Relaxed surfaces of Au2HgIn2Sn (P-4m2)

Miller indices refer to the conventional cell with roughly a = 4.7 Å, c = 6.7 Å. A slab's termination, or an adsorbate's site, needn't be the most stable one. Unless it was free, the lattice is the bulk crystal's, which may come from another functional.

A (101) slab (8 Au, 4 Hg, 8 In and 4 Sn atoms), relaxed in r2SCAN with the first 12 atoms held:
24
Lattice="4.6606 0 0 0 8.1086 0 0 0 27.6884" pbc="T T F"
Sn 2.33 1.376 10.984
Hg 0 5.43 10.984
Au 0 2.7 11.914
Au 2.33 6.821 11.961
In 0 0.036 12.891
In 2.33 4.09 12.891
Hg 0 2.751 14.798
Sn 2.33 6.805 14.798
Au 0 0.021 15.728
Au 2.33 4.142 15.775
In 2.33 1.412 16.705
In 0 5.466 16.705
Sn 2.33 4.257 7.024
Hg 0 0.207 7.574
Au 0 5.514 7.995
Au 2.33 1.72 8.221
In 2.33 6.841 9.04
In 0 2.988 9.066
Hg 0 0.076 18.618
Sn 2.33 4.135 18.644
Au 2.33 1.504 19.574
Au 0 5.413 19.562
In 2.33 6.898 20.356
In 0 2.723 20.636

A (100) slab (6 Au, 3 Hg, 6 In and 3 Sn atoms), relaxed in r2SCAN with the first 6 atoms held:
18
Lattice="4.6606 0 0 0 6.6354 0 0 0 25.9914" pbc="T T F"
In 2.33 0 11.831
Sn 2.33 3.318 11.831
Au 0 4.936 11.831
Hg 0 0 14.161
Au 2.33 1.7 14.161
In 0 3.318 14.161
Sn 2.33 3.126 6.977
Au 0 4.806 7.209
In 2.33 6.533 7.214
Hg 0 0.012 9.473
Au 2.33 1.724 9.515
In 0 3.27 9.474
In 2.33 6.566 16.433
Sn 2.33 3.318 16.523
Au 0 4.886 16.522
Au 2.33 1.662 18.697
Hg 0 6.576 18.991
In 0 3.362 19.074

A (201) slab (10 Au, 5 Hg, 10 In and 5 Sn atoms), relaxed in r2SCAN with the first 10 atoms held:
30
Lattice="4.6606 0 0 0 14.0654 0 0 0 25.3332" pbc="T T F"
Au 2.33 6.32 11.031
Sn 2.33 0.814 11.567
In 0 7.847 11.567
Au 0 2.34 12.103
In 2.33 3.944 12.667
Hg 0 10.977 12.667
Au 2.33 12.581 13.23
In 0 0.042 13.766
Sn 2.33 7.074 13.766
Au 0 8.601 14.302
Sn 2.33 2.581 7.013
Au 0 4.059 7.711
In 2.33 5.556 8.263
Au 2.33 0.354 8.802
Hg 0 12.712 8.789
Sn 2.33 8.51 9.093
In 0 1.791 9.287
Au 0 9.961 9.81
In 2.33 11.612 10.434
Hg 0 4.766 10.53
In 2.33 10.16 14.756
Hg 0 3.304 14.864
Au 2.33 4.942 15.499
Sn 2.33 13.388 15.959
In 0 6.404 16.312
Au 0 0.794 16.506
In 2.33 2.457 16.816
Hg 0 9.302 17.24
Au 2.33 11.014 17.412
In 0 12.467 18.202

A (001) slab (8 Au, 4 Hg, 8 In and 4 Sn atoms), relaxed in r2SCAN with the first 10 atoms held:
24
Lattice="6.591 0 0 0 6.591 0 0 0 27.6108" pbc="T T F"
Hg 0 0 12.106
In 3.296 0 12.106
In 0 3.296 12.106
Hg 3.296 3.296 12.106
Au 1.648 1.648 13.805
Au 4.943 4.943 13.805
In 0 0 15.423
Sn 3.296 0 15.423
Sn 0 3.296 15.423
In 3.296 3.296 15.423
Au 4.943 4.943 7.941
Sn 3.151 0.145 8.731
Sn 0.145 3.151 8.731
In 0.154 0.154 8.811
In 3.141 3.141 8.811
Au 4.943 1.648 10.47
Au 1.648 4.943 10.47
Au 4.943 1.648 17.009
Au 1.648 4.943 17.009
In 6.467 3.419 18.734
In 3.419 6.467 18.734
Hg 3.519 3.519 18.848
Hg 6.367 6.367 18.848
Au 1.648 1.648 19.694
